Relaxed structures: P-3m1 TiS2(0001) on P63/mmc WSe2(0001)

1 cell of TiS2(0001) on 1 of WSe2(0001), with [2-1-10] along [11-20]; the film is strained by −3.3% and −3.3% in the plane and +2.9% along its normal. The learned potential PET-MAD placed the film on the substrate, for up to three pairs of terminations. DFT then relaxed up to 6 Å on each side of the interface, with the rest of the substrate held and the rest of the film rigid, and the same atoms of each slab alone.

The interface (8 S, 8 Se, 4 Ti and 4 W atoms), relaxed in r2SCAN+rVV10:
24
Lattice="3.2993 0 0 -1.6497 2.8573 0 0 0 60.48" pbc="T T F"
Se 1.656 0.946 6.986
W 0.004 1.898 8.65
Se 1.653 0.945 10.31
Se 0 1.905 13.626
W 1.65 0.952 15.293
Se 0 1.905 16.959
Se 1.65 0.952 20.168
W 0 1.905 21.834
Se 1.65 0.952 23.501
Se -0.001 0.006 26.696
W -0.002 1.912 28.357
Se -0.002 0.007 30.02
S 1.636 0.976 32.982
Ti -0.017 1.925 34.438
S 3.285 0.024 35.881
S 1.635 0.984 38.832
Ti -0.015 1.937 40.282
S -0.015 0.032 41.733
S 1.635 0.984 44.719
Ti -0.015 1.937 46.169
S -0.015 0.032 47.621
S 1.635 0.975 50.589
Ti -0.018 1.922 52.036
S 3.284 0.022 53.494

The strained slab of P-3m1 TiS2(0001) alone (8 S and 4 Ti atoms), relaxed in r2SCAN+rVV10:
12
Lattice="3.2993 0 0 -1.6497 2.8573 0 0 0 33.6" pbc="T T F"
S 1.634 0.979 6.537
Ti -0.013 1.932 7.994
S 3.284 0.026 9.44
S 1.635 0.984 12.402
Ti -0.015 1.937 13.852
S -0.015 0.032 15.303
S 1.635 0.984 18.289
Ti -0.015 1.937 19.739
S -0.015 0.032 21.19
S 1.635 0.975 24.159
Ti -0.018 1.922 25.606
S 3.284 0.022 27.064
